Relaxed structures from a DFT study of these cases:
- N on O's site near the interface of amorphous Al2O3 on amorphous InGaZnO4
- N on O's site with added H near the interface of amorphous Al2O3 on amorphous InGaZnO4

They can include metastable forms and reference structures, such as a clean host or a free molecule. Learned potentials proposed many of the starting structures, and made any amorphous part.

A periodic cell (Al52Ga20In20NO157Zn20, charge +1), relaxed in r2SCAN:
270
Lattice="11 0 0 0 11 0 0 0 25.6374" pbc="T T T"
Ga 8.294 3.729 0.323
O 7.588 9.473 0.252
O 0.279 9.914 0.271
In 2.583 3.954 0.484
Zn 6.913 0.242 0.615
Zn 3.555 0.531 0.65
O 5.718 7.191 0.679
Ga 5.712 5.302 1.077
O 8.982 5.306 1.099
In 10.954 6.127 1.139
In 3.582 7.497 1.08
In 9.421 9.072 1.089
O 5.892 3.216 1.185
O 1.391 7.709 1.15
O 3.858 5.376 1.331
O 3.113 2.203 1.6
O 9.082 2.637 1.625
Zn 10.988 2.883 1.647
O 3.377 9.791 1.558
O 0.434 0.962 1.774
Zn 1.504 9.639 1.837
O 0.937 4.466 2.178
O 5.86 0.259 2.312
Ga 5.871 2.078 2.567
O 9.701 7.509 2.572
O 8.879 10.52 2.579
O 6.432 5.543 2.869
Zn 8.495 5.764 2.961
Ga 10.443 0.278 3.147
O 4.338 7.698 3.092
Ga 2.919 2.018 3.39
In 4.397 9.869 3.403
Zn 8.894 2.816 3.533
O 0.495 9.705 3.545
O 1.144 6.687 3.772
O 7.199 2.018 3.854
O 4.661 2.655 3.878
Zn 5.038 4.656 3.965
Ga 1.399 4.83 3.953
Ga 10.848 7.957 3.955
O 3.047 0.348 4.087
In 7.505 10.88 4.229
O 1.685 2.949 4.331
O 9.362 4.503 4.272
Zn 2.968 7.093 4.335
In 6.091 7.302 4.261
O 6.113 9.371 4.455
O 10.122 1.405 4.565
O 3.251 5.138 4.557
O 7.964 6.861 5.03
Zn 1.77 10.266 4.992
O 3.022 8.823 5.169
Ga 5.78 2.362 5.502
O 6.203 4.182 5.533
Zn 0.163 2.837 5.64
O 8.847 10.014 5.649
O 10.716 8.005 5.8
O 0.884 4.781 5.873
O 6.728 0.89 6.025
In 8.257 4.923 5.959
O 5.089 6.779 6.076
In 2.844 3.948 6.333
O 4.202 2.265 6.575
In 9.838 0.485 6.705
Zn 0.24 6.293 6.749
In 8.619 8.155 6.655
O 0.896 10.637 6.705
In 4.021 8.307 6.93
Zn 2.798 0.869 7.117
O 1.543 2.427 7.15
O 9.779 2.582 7.095
Ga 0.556 8.913 7.266
Zn 5.647 5.359 7.355
O 9.4 6.204 7.377
O 4.195 10.395 7.351
O 1.808 7.617 7.605
In 6.491 10.815 7.747
O 7.426 4.392 7.816
O 6.948 8.75 7.772
O 3.999 4.462 8.005
O 8.517 0.384 8.376
O 10.108 8.845 8.4
In 8.097 2.542 8.547
Ga 4.423 2.688 8.55
O 6.077 1.854 8.665
In 0.294 2.979 8.787
Zn 8.527 5.486 9.044
O 4.206 8.312 9.029
O 3.355 1.121 9.121
O 5.928 6.096 9.232
Ga 4.038 10.232 9.254
O 0.086 0.96 9.398
Zn 2.252 7.516 9.512
O 9.503 3.814 9.646
In 6.331 8.119 9.688
O 5.81 10.372 9.851
O 1.679 3.881 10.022
Ga 9.99 7.921 10.028
Zn 1.741 0.557 10.173
O 8.318 7.068 10.198
Ga 4.703 5.267 10.302
O 0.484 6.933 10.344
In 9.449 0.195 10.402
O 4.533 3.406 10.381
O 2.55 9.755 10.426
Zn 6.085 1.319 10.586
O 7.992 1.702 10.633
O 3.178 6.338 10.706
Ga 2.889 3.066 11.237
O 9.757 9.338 11.237
In 1.161 5.335 11.601
In 9.163 3.023 11.723
N 3.247 9.336 11.701
O 2.235 1.458 11.765
Ga 4.168 7.494 11.893
O 5.419 5.932 11.972
Zn 7.49 6.363 11.982
O 5.844 8.489 11.966
O 5.196 1.232 12.245
O 10.991 3.636 12.3
O 10.098 1.005 12.411
O 8.13 4.653 12.44
Zn 4.884 10.346 12.376
O 2.804 4.284 12.581
Ga 0.871 1.28 12.957
Ga 9.752 8.947 13.056
O 8.243 7.815 13.206
Ga 2.18 9.124 13.291
Zn 4.365 4.926 13.423
O 0.473 8.27 13.411
O 3.282 7.421 13.475
O 0.478 5.637 13.611
Ga 5.946 2.032 13.68
O 7.817 2.202 13.718
Ga 6.618 8.481 13.766
O 1.406 10.764 13.87
O 5.878 3.841 13.981
Al 0.025 4.011 14.105
Al 7.721 4.113 14.071
O 6.169 10.233 14.055
O 0.738 2.388 14.373
O 9.466 10.013 14.525
Al 0.574 6.987 14.647
In 9.305 1.125 14.797
O 9.38 3.819 14.866
O 7.423 5.632 15.04
O 3.029 9.268 15.069
O 5.692 7.654 15.231
O 4.103 5.726 15.318
Al 3.608 7.551 15.297
O 5.314 1.496 15.373
O 10.147 7.279 15.614
Al 1.866 10.477 15.603
O 1.942 6.789 15.687
Al 6.148 10.961 15.671
O 3.03 3.409 15.778
Al 5.791 5.753 15.84
O 0.647 4.282 15.991
Al 2.43 5.069 16.047
Al 9.776 9.035 16.006
Al 1.358 2.53 16.08
Al 8.582 6.542 16.08
O 7.802 0.336 16.21
O 2.207 1.015 16.293
O 8.139 8.321 16.333
Al 4.561 2.796 16.398
O 0.4 9.718 16.364
O 10.473 1.896 16.53
Al 9.748 3.593 16.689
O 5.702 4.152 16.772
O 5.482 9.791 16.798
Al 6.478 8.275 16.938
O 8.023 2.833 17.246
O 8.888 5.173 17.197
O 3.918 7.692 17.274
O 6.644 6.444 17.361
Al 7.236 4.351 17.633
O 2.688 10.192 17.705
Al 7.865 1.17 17.776
O 2.478 5.234 17.821
O 4.26 1.97 17.915
Al 4.143 9.337 17.85
O 1.506 2.616 18.04
Al 2.599 1.076 18.136
Al 0.941 9.615 18.076
Al 2.699 6.895 18.324
O 10.289 3.551 18.497
O 1.344 7.974 18.54
O 6.447 0.558 18.64
Al 10.845 1.817 18.635
O 10.168 9.128 18.592
Al 1.135 4.331 18.657
O 6.718 8.539 18.716
O 0.835 0.241 18.828
O 9.28 0.845 18.774
O 0.101 5.776 18.902
Al 9.434 5.082 19.22
Al 7.183 6.829 19.156
O 7.44 4.777 19.335
O 8.921 6.867 19.329
Al 10.676 7.473 19.282
Al 5.087 1.549 19.463
O 4.52 9.37 19.635
Al 9.449 10.333 19.671
Al 6.35 10.003 19.796
O 3.308 0.925 19.881
O 3.431 6.759 19.934
O 1.873 4.259 20.345
O 0.425 1.95 20.441
O 5.971 2.831 20.448
O 5.926 6.422 20.352
O 7.96 10.2 20.518
Al 0.945 0.23 20.717
Al 4.814 7.792 20.74
Al 6.138 4.654 20.79
O 5.538 0.385 20.877
O 9.752 4.737 20.946
O 2.043 9.786 20.857
Al 3.729 10.511 20.937
O 0.09 7.505 21.012
Al 2.934 5.499 21.061
O 10.415 10.407 21.1
Al 1.289 3.015 21.479
O 6.168 8.806 21.469
O 4.367 4.604 21.64
Al 6.586 1.681 21.809
Al 0.039 5.805 21.817
Al 1.647 8.194 21.78
O 3.589 8.24 22.018
Al 7.574 9.626 22.14
O 8.259 2.354 22.248
O 1.805 6.293 22.161
O 7.18 4.873 22.303
Al 8.864 4.206 22.393
O 0.981 0.506 22.534
O 2.686 2.479 22.509
O 0.416 3.982 22.638
O 3.847 10.942 22.755
Al 4.14 3.393 22.916
Al 10.595 10.262 22.88
O 6.974 0.116 23.006
O 9.045 9.089 22.998
O 5.61 2.425 23.122
O 9.779 5.952 23.104
Al 2.455 0.872 23.307
O 0.757 8.882 23.29
O 5.022 6.446 23.639
Al 4.138 7.913 23.642
Al 6.578 5.767 23.718
Al 5.335 10.831 23.722
Al 9.273 7.477 23.771
Al 8.703 1.727 23.864
O 9.992 0.532 24.205
O 9.307 3.542 24.214
O 7.578 7.172 24.207
Al 0.094 3.928 24.333
O 5.356 9.132 24.264
O 4.069 3.496 24.688
O 2.821 8.044 24.777
O 2.134 0.531 24.966
Al 5.718 2.66 25.014
Al 1.043 8.404 25.021
O 6.697 4.608 25.102
O 5.191 0.822 25.206
O 7.503 1.951 25.176
O 1.006 5.142 25.206
O 10.265 7.669 25.244
Al 6.558 8.227 25.213
O 0.572 2.574 25.361
Al 0.436 0.743 25.519

A periodic cell (Al52Ga20In20NO157Zn20, charge +1), relaxed in r2SCAN:
270
Lattice="11 0 0 0 11 0 0 0 25.6374" pbc="T T T"
O 7.571 9.477 0.216
O 0.269 9.909 0.246
Ga 8.29 3.749 0.315
In 2.568 3.939 0.491
Zn 6.948 0.249 0.678
Zn 3.543 0.521 0.662
O 5.697 7.184 0.662
Ga 5.688 5.296 1.076
O 8.962 5.317 1.113
In 3.565 7.497 1.081
O 1.378 7.709 1.139
In 9.403 9.077 1.052
O 5.844 3.216 1.177
In 10.938 6.135 1.17
O 3.833 5.371 1.323
O 3.084 2.188 1.629
O 9.069 2.645 1.603
Zn 10.97 2.884 1.632
O 3.334 9.796 1.582
O 0.404 0.964 1.744
Zn 1.457 9.63 1.846
O 0.919 4.454 2.186
O 5.818 0.272 2.349
O 9.627 7.538 2.542
O 8.777 10.599 2.453
Ga 5.777 2.103 2.572
O 6.378 5.539 2.868
Zn 8.434 5.809 2.972
Ga 10.351 0.296 3.08
O 4.274 7.676 3.095
Ga 2.82 2.004 3.416
Zn 8.823 2.865 3.494
O 0.38 9.723 3.496
In 4.259 9.859 3.475
O 1.027 6.705 3.722
O 7.133 2.082 3.837
O 4.569 2.668 3.896
Zn 4.96 4.678 3.947
Ga 1.306 4.862 3.971
Ga 10.717 7.98 3.979
O 2.894 0.343 4.133
In 7.353 10.895 4.114
O 9.359 4.522 4.256
Zn 2.851 7.106 4.277
In 6.011 7.3 4.299
O 1.637 2.988 4.383
O 10.087 1.458 4.486
O 6.005 9.362 4.454
O 3.183 5.171 4.568
O 7.906 6.845 5.003
Zn 1.579 10.213 5.026
O 2.914 8.835 5.114
Ga 5.702 2.399 5.486
O 6.149 4.212 5.528
O 8.739 10.04 5.465
Zn 0.078 2.932 5.639
O 10.625 8.109 5.783
O 6.52 0.845 5.922
O 0.816 4.871 5.897
In 8.308 4.942 5.976
O 5.007 6.836 6.127
In 2.747 3.966 6.32
In 9.722 0.539 6.47
O 4.127 2.318 6.623
In 8.633 8.208 6.583
Zn 0.269 6.506 6.733
O 0.777 10.735 6.72
In 3.796 8.316 6.927
O 9.666 2.65 7.014
Zn 2.686 0.852 7.176
O 1.468 2.483 7.189
Zn 5.682 5.379 7.245
O 9.391 6.261 7.385
O 4.065 10.377 7.419
O 1.683 7.638 7.621
In 6.283 10.759 7.637
O 6.954 8.727 7.725
O 7.382 4.44 7.808
Ga 0.748 9.249 7.85
O 3.974 4.536 7.978
O 8.384 0.403 8.111
In 8.042 2.543 8.529
Ga 4.395 2.579 8.54
O 10.047 9.027 8.592
O 6.063 1.817 8.668
In 0.198 3.067 8.771
Zn 8.514 5.518 9.031
O 4.054 8.244 9.009
O 3.287 1.126 9.178
O 1.814 9.733 9.345
O 5.857 6.058 9.379
O 10.869 1.163 9.548
Ga 3.812 10.142 9.462
Zn 2.206 7.646 9.646
In 6.145 8.101 9.57
O 9.403 3.812 9.654
Ga 4.29 5.193 9.723
O 5.773 10.301 9.722
In 9.315 10.896 9.934
O 1.671 3.932 9.979
Zn 1.551 0.503 10.074
Ga 9.998 7.931 10.137
O 8.33 7.096 10.197
O 4.453 3.417 10.279
O 0.495 6.93 10.409
Zn 6.133 1.102 10.559
O 8.055 1.48 10.591
O 3.223 6.265 10.79
Ga 2.859 2.971 11.138
O 9.81 9.411 11.291
In 1.142 5.287 11.599
O 4.789 8.688 11.589
N 3.579 9.646 11.578
O 2.122 1.394 11.657
In 9.181 2.82 11.727
Zn 7.875 6.357 11.992
Ga 4.301 6.982 12.14
O 5.255 1.349 12.236
O 10.94 3.661 12.285
O 8.164 4.553 12.393
O 2.832 4.196 12.499
O 6.04 6.787 12.655
O 10.102 1.041 12.791
Zn 4.794 10.583 12.771
Ga 0.92 1.275 13.024
Ga 9.844 9.079 13.129
O 8.373 7.902 13.207
Ga 2.361 9.133 13.158
O 0.579 8.342 13.375
O 3.17 7.377 13.478
O 0.607 5.636 13.639
Ga 6.002 2.125 13.674
O 7.828 2.257 13.77
Ga 6.642 8.178 13.818
O 1.623 10.766 13.826
Zn 3.955 4.325 13.94
O 5.85 3.921 13.986
O 6.188 10.01 14.024
Al 0.073 4.018 14.077
Al 7.782 4.138 14.057
O 1.01 2.525 14.326
Al 0.675 7.051 14.606
O 9.551 9.981 14.689
In 9.32 1.084 14.809
O 9.456 3.865 14.868
O 3.213 9.276 15.022
O 7.492 5.633 15.051
O 5.324 1.419 15.303
Al 3.633 7.542 15.35
O 4.091 5.726 15.38
O 5.71 7.582 15.36
O 10.245 7.264 15.608
Al 2.01 10.448 15.574
Al 6.183 10.868 15.611
O 3.146 3.443 15.729
Al 5.824 5.713 15.823
O 1.963 6.827 15.755
Al 1.398 2.515 16.075
O 0.719 4.277 16.066
Al 2.414 5.103 16.132
Al 8.701 6.505 16.058
O 7.788 0.349 16.181
Al 9.879 8.986 16.156
O 2.286 1.014 16.268
O 0.568 9.655 16.329
Al 4.64 2.726 16.406
O 8.203 8.233 16.38
O 10.548 1.899 16.463
Al 9.802 3.586 16.685
O 5.765 4.088 16.73
O 5.565 9.75 16.81
Al 6.536 8.2 16.973
O 8.077 2.833 17.245
O 8.95 5.163 17.212
O 3.934 7.686 17.314
O 6.648 6.348 17.416
Al 7.276 4.366 17.63
O 2.78 10.193 17.69
Al 7.879 1.164 17.757
O 4.313 1.94 17.915
O 2.532 5.219 17.884
Al 4.224 9.32 17.867
O 1.567 2.592 18.028
Al 1.046 9.599 18.042
Al 2.655 1.055 18.132
Al 2.739 6.891 18.373
O 10.175 9.103 18.435
O 10.34 3.518 18.497
Al 10.892 1.789 18.627
O 1.382 7.974 18.583
O 6.488 0.54 18.651
O 9.326 0.806 18.709
Al 1.16 4.306 18.665
O 6.749 8.491 18.738
O 0.886 0.211 18.799
O 0.129 5.759 18.879
Al 9.466 5.059 19.22
Al 7.214 6.778 19.181
O 8.956 6.853 19.343
Al 10.706 7.45 19.262
O 7.486 4.745 19.351
Al 5.128 1.52 19.477
O 4.563 9.349 19.649
Al 9.48 10.29 19.609
Al 6.388 9.971 19.807
O 3.352 0.903 19.877
O 3.466 6.74 19.972
O 0.456 1.917 20.421
O 1.876 4.242 20.358
O 5.956 6.388 20.378
O 5.995 2.807 20.456
O 8.009 10.176 20.501
Al 0.981 0.198 20.696
Al 6.159 4.622 20.807
Al 4.853 7.766 20.768
O 2.083 9.769 20.843
O 5.575 0.358 20.884
O 9.785 4.714 20.942
Al 3.767 10.488 20.949
O 0.12 7.488 20.991
O 10.461 10.342 21.035
Al 2.953 5.471 21.082
Al 1.288 2.99 21.485
O 6.211 8.787 21.468
O 4.38 4.566 21.646
Al 6.606 1.663 21.825
Al 0.059 5.795 21.816
Al 1.674 8.181 21.775
O 3.614 8.246 22.022
Al 7.604 9.623 22.136
O 8.274 2.341 22.25
O 1.822 6.282 22.168
O 7.198 4.851 22.312
Al 8.886 4.197 22.395
O 0.989 0.48 22.509
O 2.688 2.453 22.501
O 0.423 3.966 22.644
Al 10.61 10.24 22.847
O 3.868 10.938 22.758
Al 4.141 3.361 22.922
O 6.993 0.103 23.01
O 9.072 9.078 22.981
O 5.612 2.396 23.13
O 9.785 5.945 23.087
Al 2.459 0.847 23.3
O 0.773 8.869 23.272
O 5.027 6.436 23.608
Al 4.141 7.903 23.648
Al 6.582 5.756 23.716
Al 5.351 10.826 23.744
Al 9.275 7.464 23.764
Al 8.705 1.72 23.873
O 10.002 0.528 24.177
O 9.31 3.544 24.215
O 7.579 7.167 24.197
Al 0.096 3.929 24.34
O 5.353 9.122 24.257
O 4.057 3.47 24.688
O 2.82 8.035 24.773
O 2.135 0.52 24.958
Al 5.71 2.637 25.025
Al 1.038 8.393 25.014
O 6.691 4.607 25.106
O 5.195 0.805 25.232
O 7.5 1.948 25.18
O 0.989 5.145 25.223
O 10.265 7.66 25.228
Al 6.551 8.219 25.206
O 0.583 2.57 25.349
Al 0.434 0.736 25.503

A periodic cell (Al52Ga20In20NO157Zn20, charge +1), relaxed in r2SCAN:
270
Lattice="11 0 0 0 11 0 0 0 25.6374" pbc="T T T"
O 7.574 9.494 0.231
O 0.281 9.93 0.248
Ga 8.3 3.76 0.322
In 2.574 3.951 0.518
Zn 6.946 0.267 0.674
Zn 3.557 0.546 0.69
O 5.705 7.197 0.665
Ga 5.695 5.31 1.08
O 8.978 5.329 1.108
In 3.579 7.519 1.081
O 1.393 7.731 1.142
In 9.413 9.095 1.052
O 5.852 3.237 1.181
In 10.959 6.146 1.174
O 3.842 5.392 1.334
O 9.088 2.659 1.609
Zn 10.989 2.9 1.649
O 3.351 9.831 1.625
O 3.099 2.198 1.668
O 0.424 0.978 1.755
Zn 1.474 9.654 1.84
O 0.946 4.469 2.186
O 5.842 0.287 2.361
O 9.656 7.545 2.532
O 8.813 10.602 2.468
Ga 5.801 2.119 2.572
O 6.402 5.552 2.868
Zn 8.464 5.809 2.965
Ga 10.386 0.301 3.096
O 4.308 7.699 3.087
Ga 2.852 2.007 3.461
Zn 8.869 2.867 3.509
O 0.417 9.726 3.503
In 4.277 9.877 3.517
O 1.063 6.694 3.709
O 7.164 2.105 3.828
O 4.605 2.679 3.902
Zn 4.992 4.689 3.967
Ga 1.346 4.855 3.986
Ga 10.755 7.971 3.958
In 7.392 10.916 4.114
O 2.927 0.365 4.249
O 9.401 4.534 4.258
Zn 2.888 7.096 4.252
In 6.053 7.315 4.268
O 1.632 2.996 4.366
O 10.117 1.455 4.503
O 6.045 9.378 4.467
O 3.218 5.17 4.593
O 7.953 6.867 4.971
O 2.962 8.799 5.129
Zn 1.597 10.137 5.054
Ga 5.757 2.423 5.484
O 6.191 4.238 5.529
O 8.781 10.052 5.47
Zn 0.146 2.937 5.667
O 10.682 8.118 5.76
O 6.616 0.888 5.93
O 0.88 4.902 5.933
In 8.32 4.97 5.954
O 5.078 6.797 6.1
In 2.82 4.055 6.421
In 9.802 0.514 6.49
In 8.691 8.212 6.545
O 4.18 2.347 6.592
Zn 0.309 6.541 6.737
O 0.868 10.726 6.766
In 3.891 8.243 6.923
Zn 2.773 0.909 6.992
O 9.765 2.597 7.049
O 1.54 2.51 7.174
O 4.171 10.354 7.241
Zn 5.705 5.355 7.305
O 9.42 6.289 7.377
O 1.765 7.68 7.632
In 6.402 10.788 7.629
O 7.074 8.781 7.749
O 7.473 4.374 7.774
Ga 0.862 9.299 7.964
O 8.467 0.38 8.144
O 4.063 4.481 8.115
In 8.097 2.511 8.525
Ga 4.431 2.618 8.548
O 6.096 1.815 8.648
O 10.165 9.037 8.657
In 0.242 3.003 8.771
Zn 8.557 5.476 9.007
O 3.331 1.099 9.062
O 4.216 8.287 9.051
Ga 3.915 10.198 9.12
O 5.976 6.091 9.186
O 2.018 9.726 9.442
O 10.963 1.078 9.539
Zn 2.274 7.545 9.588
In 6.377 8.122 9.601
O 9.455 3.776 9.665
O 5.715 10.336 9.748
O 1.694 3.822 10.006
In 9.368 10.902 10.007
Zn 1.678 0.541 10.081
Ga 4.677 5.146 10.085
Ga 10.012 7.866 10.135
O 8.355 7.02 10.207
O 4.541 3.294 10.386
O 0.511 6.878 10.378
Zn 6.112 1.143 10.567
O 8.051 1.47 10.578
O 3.243 6.279 10.675
Ga 2.892 2.97 11.215
O 9.722 9.326 11.3
In 1.134 5.225 11.556
O 2.212 1.339 11.73
In 9.163 2.81 11.733
Ga 4.444 7.272 11.734
O 5.496 5.716 11.871
Zn 7.547 6.235 11.922
O 6.012 8.354 11.853
O 5.223 1.085 12.259
O 0.001 3.519 12.286
O 8.173 4.521 12.418
N 3.44 8.92 12.397
O 2.801 4.223 12.545
Zn 4.876 10.242 12.615
O 10.071 1.02 12.725
Ga 0.859 1.414 12.981
Ga 9.687 8.941 13.096
O 8.287 7.689 13.247
Zn 4.405 4.785 13.349
O 3.742 7.682 13.392
O 0.448 8.283 13.416
Ga 1.962 9.346 13.42
O 0.411 5.632 13.53
Ga 5.949 1.964 13.674
O 7.795 2.148 13.756
Ga 6.666 8.377 13.753
O 5.882 3.769 13.989
O 1.342 10.919 14.035
Al 0.035 4.008 14.091
Al 7.739 4.043 14.06
O 6.252 10.135 14.09
O 0.987 2.548 14.364
Al 0.549 6.953 14.601
O 9.439 9.928 14.595
In 9.332 1.057 14.79
O 9.408 3.794 14.858
O 7.435 5.586 15.025
O 2.926 9.247 15.105
O 4.139 5.768 15.202
Al 3.663 7.605 15.322
O 5.748 7.645 15.273
O 5.319 1.43 15.377
O 2.003 6.783 15.506
O 10.189 7.245 15.643
Al 6.199 10.921 15.689
O 3.09 3.452 15.816
Al 5.807 5.737 15.822
Al 1.886 10.515 15.76
O 0.67 4.338 16.015
Al 2.463 5.097 16.013
Al 1.412 2.583 16.095
Al 8.612 6.501 16.052
Al 9.8 8.993 16.07
O 7.835 0.308 16.239
O 2.273 1.076 16.347
Al 4.595 2.768 16.401
O 8.177 8.258 16.388
O 0.392 9.737 16.431
O 10.527 1.905 16.481
Al 9.76 3.576 16.68
O 5.715 4.141 16.75
O 5.498 9.765 16.807
Al 6.509 8.245 16.961
O 8.032 2.823 17.243
O 8.893 5.158 17.191
O 3.9 7.704 17.26
O 6.624 6.41 17.381
Al 7.243 4.348 17.628
O 2.689 10.193 17.682
Al 7.885 1.166 17.789
O 2.482 5.287 17.789
O 4.298 1.982 17.942
Al 4.155 9.344 17.863
O 1.528 2.649 18.066
Al 0.942 9.621 18.136
Al 2.627 1.118 18.175
Al 2.716 6.914 18.355
O 10.294 3.548 18.491
Al 1.149 4.364 18.635
O 1.351 7.975 18.56
O 10.174 9.13 18.633
O 6.469 0.547 18.65
Al 10.873 1.834 18.662
O 6.725 8.522 18.734
O 0.867 0.262 18.85
O 9.31 0.853 18.778
O 0.097 5.782 18.897
Al 9.439 5.069 19.227
Al 7.187 6.804 19.166
O 7.447 4.762 19.339
O 8.923 6.853 19.344
Al 10.669 7.467 19.302
Al 5.116 1.542 19.483
O 4.525 9.37 19.637
Al 9.456 10.349 19.696
Al 6.363 9.993 19.811
O 3.329 0.923 19.896
O 3.456 6.764 19.946
O 1.882 4.288 20.335
O 5.937 6.411 20.368
O 0.44 1.966 20.462
O 5.988 2.822 20.468
O 7.969 10.213 20.536
Al 0.957 0.247 20.746
Al 6.145 4.643 20.803
Al 4.837 7.79 20.756
O 5.55 0.375 20.887
O 2.045 9.793 20.853
O 9.768 4.726 20.953
O 0.096 7.503 21.023
Al 3.741 10.504 20.961
Al 2.95 5.508 21.075
O 10.425 10.428 21.118
Al 1.306 3.046 21.48
O 6.186 8.805 21.468
O 4.373 4.597 21.646
Al 6.593 1.676 21.835
Al 0.053 5.807 21.831
Al 1.651 8.206 21.789
O 3.603 8.274 22.015
O 1.825 6.314 22.167
Al 7.578 9.636 22.159
O 8.262 2.359 22.263
O 7.183 4.876 22.311
Al 8.866 4.216 22.402
O 2.693 2.487 22.504
O 0.997 0.506 22.557
O 0.452 4.019 22.648
O 3.858 10.958 22.772
Al 4.141 3.398 22.933
Al 10.601 10.273 22.899
O 6.971 0.122 23.02
O 9.052 9.1 23.007
O 5.607 2.424 23.139
O 9.776 5.959 23.101
Al 2.468 0.89 23.325
O 0.763 8.888 23.289
O 5.02 6.457 23.609
Al 4.14 7.927 23.642
Al 6.575 5.778 23.72
Al 9.273 7.482 23.774
Al 5.338 10.846 23.756
Al 8.711 1.749 23.884
O 9.997 0.552 24.21
O 9.322 3.559 24.213
O 7.575 7.184 24.203
Al 0.109 3.957 24.342
O 5.355 9.139 24.261
O 4.055 3.493 24.701
O 2.828 8.068 24.777
O 2.154 0.553 24.985
Al 5.713 2.663 25.029
Al 1.044 8.41 25.022
O 6.695 4.623 25.105
O 5.198 0.828 25.243
O 7.504 1.973 25.187
O 1.005 5.169 25.226
O 10.269 7.677 25.237
Al 6.555 8.239 25.213
O 0.595 2.596 25.355
Al 0.448 0.762 25.518
